Relaxed point defects in InS (Pnnm)

Each is one defect in a periodic cell, named by the atoms that it adds and removes. Nearby atoms may have rearranged, and its site needn't be the most stable one. Unless it was free, the lattice is the bulk crystal's, which may come from another functional.

Hg in place of one In atom (HgIn23S24, charge -1), relaxed in r2SCAN:
48
Lattice="9.4056 0 3.9635 4.7028 10.6599 0 0 0 11.8906" pbc="T T T"
S 2.253 1.669 2.038
In 2.928 4.047 1.982
In 6.482 6.576 1.999
S 7.263 8.967 1.983
In 0.658 1.264 3.932
S 9.209 3.625 3.948
In 5.26 1.292 3.964
S 4.513 3.7 3.964
S 4.927 7.023 3.978
S 9.642 7.015 3.978
In 8.837 9.399 3.956
In 7.663 4.05 5.888
In 2.948 4.086 5.931
S 7.267 8.983 5.931
S 11.946 8.966 5.943
S 2.176 1.697 5.957
S 6.809 1.685 5.964
In 6.488 6.587 5.951
In 11.184 6.58 5.962
In 5.232 1.304 7.931
S 9.175 3.628 7.907
S 4.505 3.713 7.902
S 4.934 7.032 7.929
S 9.62 7.006 7.939
In 8.829 9.401 7.914
In 13.524 9.415 7.906
In 0.653 1.27 7.974
S 2.244 1.679 9.873
S 6.799 1.677 9.919
In 7.627 4.041 9.892
In 2.908 4.06 9.877
In 6.472 6.586 9.915
In 11.172 6.61 9.915
S 7.252 8.973 9.877
S 11.961 8.995 9.892
Hg 0.538 1.102 11.903
In 5.217 1.301 11.898
S 9.173 3.636 11.878
S 4.467 3.693 11.864
S 4.934 6.99 11.907
S 9.61 7.023 11.883
In 8.778 9.414 11.876
In 13.518 9.423 11.885
S 11.939 8.974 13.841
S 6.796 1.685 13.866
In 7.667 4.046 13.902
In 11.162 6.592 13.862
In 13.513 9.378 15.839

Hg in place of one In atom (HgIn23S24, charge +1), loosely relaxed in r2SCAN:
48
Lattice="9.4056 0 3.9635 4.7028 10.6599 0 0 0 11.8906" pbc="T T T"
Hg 0.633 0.704 0.567
In 2.967 4.042 1.961
In 6.522 6.604 1.994
S 7.329 8.97 1.979
S 2.29 1.662 2.197
In 5.31 1.256 3.899
S 4.921 7.023 3.932
In 13.364 9.236 3.946
In 8.91 9.346 3.944
S 4.53 3.65 3.97
S 9.588 6.9 3.991
In 0.585 1.293 4.054
S 6.977 1.65 5.844
In 2.929 4.03 5.906
In 6.425 6.724 5.922
S 7.307 9.031 5.918
In 11.114 6.511 5.993
S 11.857 8.913 5.968
S 2.092 1.679 6.088
In 7.074 4.069 6.351
S 4.641 3.557 7.808
S 9.095 3.656 7.843
In 5.482 1.117 7.866
S 4.906 7.073 7.947
In 8.866 9.343 7.907
In 13.506 9.407 7.893
S 9.571 6.941 7.973
In 3.188 4.226 9.828
In 7.587 4.161 9.846
S 6.928 1.706 9.893
In 11.174 6.572 9.928
In 6.507 6.738 9.897
S 11.927 8.97 9.873
S 7.264 9.144 9.876
S 1.609 2.184 10.137
S 9.155 3.777 11.743
In 5.378 1.258 11.884
In 9.724 1.355 11.884
S 4.532 3.626 11.861
S 4.954 6.946 11.896
S 9.592 7.014 11.872
In 8.841 9.423 11.875
In 13.424 9.415 11.893
In 7.738 4.098 13.792
S 6.923 1.705 13.851
In 11.102 6.562 13.863
S 11.846 8.971 13.856
S 9.773 3.392 15.256

Hg in place of one In atom (HgIn23S24, atomic moments summing to 0.7 μB), relaxed in r2SCAN:
48
Lattice="9.4056 0 3.9635 4.7028 10.6599 0 0 0 11.8906" pbc="T T T"
S 2.21 1.65 2.037
In 2.895 4.045 1.959
In 6.491 6.571 2.014
S 7.233 8.975 1.979
S 4.487 3.687 3.935
S 9.213 3.664 3.949
Hg 9.9 1.176 3.965
In 0.638 1.267 3.964
In 5.266 1.288 3.956
S 4.929 7.009 3.989
S 9.635 7.028 3.976
In 8.811 9.404 3.954
In 7.657 4.05 5.898
In 2.939 4.091 5.922
S 7.251 8.992 5.935
S 11.966 8.993 5.941
S 2.195 1.691 5.954
S 6.826 1.675 5.951
In 6.49 6.591 5.963
In 11.19 6.597 5.954
In 0.645 1.269 7.938
In 5.246 1.303 7.928
S 9.183 3.638 7.905
S 4.491 3.705 7.907
S 4.93 7.018 7.935
S 9.628 7.013 7.931
In 8.814 9.401 7.92
In 13.532 9.403 7.927
S 2.216 1.657 9.869
S 6.82 1.668 9.912
In 7.635 4.035 9.888
In 2.896 4.053 9.881
In 6.489 6.583 9.908
In 11.17 6.617 9.92
S 7.235 8.983 9.891
S 11.952 9.001 9.894
In 5.248 1.291 11.893
S 9.185 3.642 11.873
S 4.465 3.676 11.868
S 4.958 6.96 11.906
S 9.622 7.031 11.905
In 4.145 9.331 11.885
In 8.772 9.417 11.886
In 13.529 9.412 11.871
S 6.829 1.671 13.871
In 7.669 4.041 13.886
In 11.179 6.602 13.879
S 11.971 8.993 13.854
